Relaxed structures: P-31c Ti3O(0001) on Fm-3m Al(111)

4 cells of Ti3O(0001) on 13 of Al(111), with [2-1-10] along [3-41]; the film is strained by −1.1% and −1.1% in the plane and +0.7% along its normal. The learned potential PET-MAD placed the film on the substrate, for up to three pairs of terminations. DFT then relaxed up to 6 Å on each side of the interface, with the rest of the substrate held and the rest of the film rigid, and the same atoms of each slab alone.

The interface (78 Al, 24 O and 72 Ti atoms), relaxed in r2SCAN+rVV10:
174
Lattice="-2.8127 9.7434 0 -7.0317 -7.3076 0 0 0 40.32" pbc="T T F"
Al -7.033 -4.069 6.927
Al -4.221 -4.069 6.927
Al -8.44 -1.633 6.927
Al -5.627 -1.633 6.927
Al -2.814 -1.633 6.927
Al -7.033 0.803 6.927
Al -4.221 0.803 6.927
Al -1.408 0.803 6.927
Al -8.44 3.239 6.927
Al -5.627 3.239 6.927
Al -2.814 3.239 6.927
Al -4.221 5.675 6.927
Al -2.814 8.111 6.927
Al -7.03 -5.688 9.245
Al -5.624 -3.252 9.245
Al -7.03 -0.816 9.245
Al -4.217 -0.816 9.245
Al -1.405 -0.816 9.245
Al -8.436 1.62 9.245
Al -5.624 1.62 9.245
Al -2.811 1.62 9.245
Al -7.03 4.056 9.245
Al -4.217 4.056 9.245
Al -1.405 4.056 9.245
Al -5.624 6.492 9.245
Al -2.811 6.492 9.245
Al -5.625 -4.872 11.542
Al -7.032 -2.436 11.542
Al -4.219 -2.436 11.542
Al -8.438 0 11.542
Al -5.625 0 11.542
Al -2.813 0 11.542
Al 0 0 11.542
Al -7.032 2.436 11.542
Al -4.219 2.436 11.542
Al -1.406 2.436 11.542
Al -5.625 4.872 11.542
Al -2.813 4.872 11.542
Al -4.219 7.308 11.542
Al -7.032 -4.06 13.838
Al -4.219 -4.06 13.838
Al -8.438 -1.624 13.838
Al -5.625 -1.624 13.838
Al -2.813 -1.624 13.838
Al -7.032 0.812 13.838
Al -4.219 0.812 13.838
Al -1.406 0.812 13.838
Al -8.438 3.248 13.838
Al -5.625 3.248 13.838
Al -2.813 3.248 13.838
Al -4.219 5.684 13.838
Al -2.813 8.12 13.838
Al -7.018 -5.615 16.119
Al -5.632 -3.222 16.13
Al -4.2 -0.802 16.143
Al -8.441 1.642 16.114
Al -5.586 1.597 16.12
Al -4.233 4.033 16.145
Al -1.424 4.09 16.143
Al -5.65 6.484 16.137
Al -2.867 6.483 16.114
Al -7.063 -0.774 16.153
Al -1.382 -0.783 16.158
Al -2.781 1.632 16.154
Al -7.032 4.03 16.156
Al -6.735 -6.934 18.41
Al -4.236 -2.416 18.442
Al -8.925 0.135 18.399
Al -6.896 2 18.397
Al -5.653 4.681 18.448
Al -5.442 -4.677 18.485
Al -7.226 -2.274 18.451
Al -5.579 -0.237 18.474
Al -2.639 0.1 18.462
Al -4.149 2.299 18.461
Al -1.317 2.604 18.47
Al -2.992 4.898 18.461
Al -4.489 7.405 18.481
Ti -7.747 -0.026 20.724
Ti -7.302 3.061 20.749
Ti -3.205 9.154 20.726
Ti -6.677 -4.959 20.806
Ti -5.803 -2.068 20.77
Ti -3.154 -1.226 20.789
Ti -5.135 0.976 20.79
Ti -2.413 1.597 20.772
Ti -4.436 3.74 20.769
Ti -1.597 4.41 20.778
Ti -6.566 5.787 20.773
Ti -3.602 6.433 20.781
Ti -8.48 1.658 22.904
Ti -7.047 -3.233 23.006
Ti -6.282 -0.425 22.99
Ti -3.533 0.41 23.025
Ti -0.716 1.22 22.984
Ti -5.633 2.468 22.998
Ti -2.817 3.233 22.98
Ti -7.747 4.492 23.011
Ti -4.956 5.288 22.997
Ti -2.059 6.131 22.974
Ti -4.244 8.073 22.996
Ti -4.219 -2.424 23.068
O -8.918 3.249 24.234
O -2.571 7.734 24.231
O -7.495 -1.605 24.252
O -4.685 -0.797 24.284
O -3.992 2.042 24.256
O -1.177 2.848 24.252
O -6.107 4.066 24.26
O -5.386 6.892 24.277
Ti -6.588 -4.883 25.514
Ti -5.873 -1.993 25.524
Ti -3.061 -1.232 25.526
Ti -7.986 0.003 25.505
Ti -5.133 0.817 25.527
Ti -2.351 1.664 25.52
Ti -7.284 2.869 25.512
Ti -4.477 3.644 25.519
Ti -1.622 4.472 25.513
Ti -6.538 5.677 25.526
Ti -3.743 6.524 25.511
Ti -3.029 9.335 25.506
Ti -7.016 -3.226 27.742
Ti -4.216 -2.452 27.741
Ti -6.352 -0.391 27.742
Ti -3.5 0.428 27.742
Ti -0.7 1.202 27.741
Ti -8.422 1.646 27.742
Ti -5.622 2.42 27.741
Ti -2.836 3.263 27.742
Ti -7.758 4.48 27.742
Ti -4.906 5.3 27.742
Ti -2.106 6.074 27.741
Ti -4.242 8.134 27.742
O -5.393 -3.646 29.005
O -7.503 -1.617 29.013
O -1.877 0.007 29.005
O -6.799 1.225 29.005
O -3.988 2.037 29.013
O -8.91 3.255 29.013
O -3.283 4.879 29.005
O -5.394 6.909 29.013
Ti -6.545 -4.867 30.256
Ti -5.873 -2.037 30.258
Ti -3.03 -1.213 30.256
Ti -7.952 0.004 30.256
Ti -5.165 0.836 30.257
Ti -2.357 1.617 30.258
Ti -7.279 2.835 30.258
Ti -4.436 3.658 30.256
Ti -1.649 4.489 30.257
Ti -6.572 5.707 30.257
Ti -3.763 6.489 30.258
Ti -3.056 9.361 30.257
Ti -7.094 -3.224 32.525
Ti -4.183 -2.38 32.523
Ti -6.316 -0.456 32.525
Ti -3.578 0.43 32.525
Ti -0.668 1.273 32.523
Ti -8.5 1.648 32.525
Ti -5.59 2.491 32.523
Ti -2.8 3.198 32.525
Ti -7.722 4.416 32.525
Ti -4.984 5.302 32.525
Ti -2.074 6.145 32.523
Ti -4.206 8.07 32.525
O -7.506 -1.617 33.482
O -4.694 -0.802 33.484
O -3.991 2.037 33.482
O -1.178 2.852 33.484
O -8.913 3.255 33.482
O -6.1 4.07 33.484
O -5.397 6.909 33.482
O -2.584 7.723 33.484

The strained slab of P-31c Ti3O(0001) alone (24 O and 72 Ti atoms), relaxed in r2SCAN+rVV10:
96
Lattice="-2.8127 9.7434 0 -7.0317 -7.3076 0 0 0 25.92" pbc="T T F"
Ti -6.558 -4.862 6.609
Ti -5.857 -2.039 6.606
Ti -3.043 -1.209 6.609
Ti -7.965 0.009 6.609
Ti -5.171 0.814 6.623
Ti -2.34 1.613 6.606
Ti -7.262 2.832 6.607
Ti -4.449 3.664 6.609
Ti -1.657 4.466 6.622
Ti -6.581 5.686 6.622
Ti -3.746 6.485 6.606
Ti -3.063 9.339 6.623
Ti -7.065 -3.239 8.795
Ti -4.202 -2.408 8.796
Ti -6.325 -0.439 8.796
Ti -3.548 0.414 8.796
Ti -0.686 1.246 8.796
Ti -8.472 1.632 8.795
Ti -5.607 2.463 8.796
Ti -2.809 3.214 8.795
Ti -7.732 4.432 8.795
Ti -4.956 5.287 8.795
Ti -2.092 6.117 8.796
Ti -4.216 8.086 8.795
O -7.507 -1.624 10.071
O -4.693 -0.809 10.073
O -3.991 2.03 10.071
O -1.177 2.845 10.073
O -8.913 3.247 10.071
O -6.099 4.063 10.073
O -5.397 6.901 10.071
O -2.583 7.716 10.073
Ti -6.586 -4.888 11.336
Ti -5.87 -2.004 11.337
Ti -3.07 -1.234 11.337
Ti -7.993 -0.016 11.336
Ti -5.141 0.806 11.337
Ti -2.354 1.65 11.337
Ti -7.277 2.868 11.337
Ti -4.477 3.638 11.336
Ti -1.625 4.46 11.337
Ti -6.547 5.678 11.337
Ti -3.761 6.521 11.337
Ti -3.032 9.332 11.337
Ti -7.019 -3.234 13.557
Ti -4.219 -2.46 13.556
Ti -6.355 -0.399 13.557
Ti -3.503 0.42 13.557
Ti -0.703 1.194 13.556
Ti -8.425 1.638 13.557
Ti -5.625 2.412 13.556
Ti -2.839 3.254 13.557
Ti -7.761 4.472 13.557
Ti -4.91 5.292 13.557
Ti -2.11 6.066 13.556
Ti -4.245 8.126 13.557
O -5.396 -3.654 14.821
O -7.507 -1.625 14.829
O -1.88 -0.001 14.821
O -6.802 1.217 14.821
O -3.991 2.029 14.829
O -8.913 3.247 14.829
O -3.287 4.871 14.821
O -5.397 6.901 14.829
Ti -6.549 -4.875 16.072
Ti -5.876 -2.045 16.073
Ti -3.033 -1.222 16.072
Ti -7.955 -0.004 16.072
Ti -5.168 0.827 16.073
Ti -2.36 1.609 16.073
Ti -7.282 2.827 16.073
Ti -4.439 3.65 16.072
Ti -1.653 4.481 16.073
Ti -6.575 5.699 16.073
Ti -3.766 6.481 16.073
Ti -3.059 9.353 16.073
Ti -7.097 -3.232 18.34
Ti -4.187 -2.389 18.339
Ti -6.319 -0.464 18.34
Ti -3.581 0.422 18.34
Ti -0.671 1.265 18.339
Ti -8.504 1.64 18.34
Ti -5.593 2.483 18.339
Ti -2.803 3.19 18.34
Ti -7.725 4.408 18.34
Ti -4.988 5.294 18.34
Ti -2.077 6.137 18.339
Ti -4.209 8.062 18.34
O -7.51 -1.625 19.297
O -4.697 -0.81 19.3
O -3.994 2.029 19.297
O -1.181 2.844 19.3
O -8.916 3.247 19.297
O -6.103 4.061 19.3
O -5.4 6.901 19.297
O -2.588 7.715 19.3
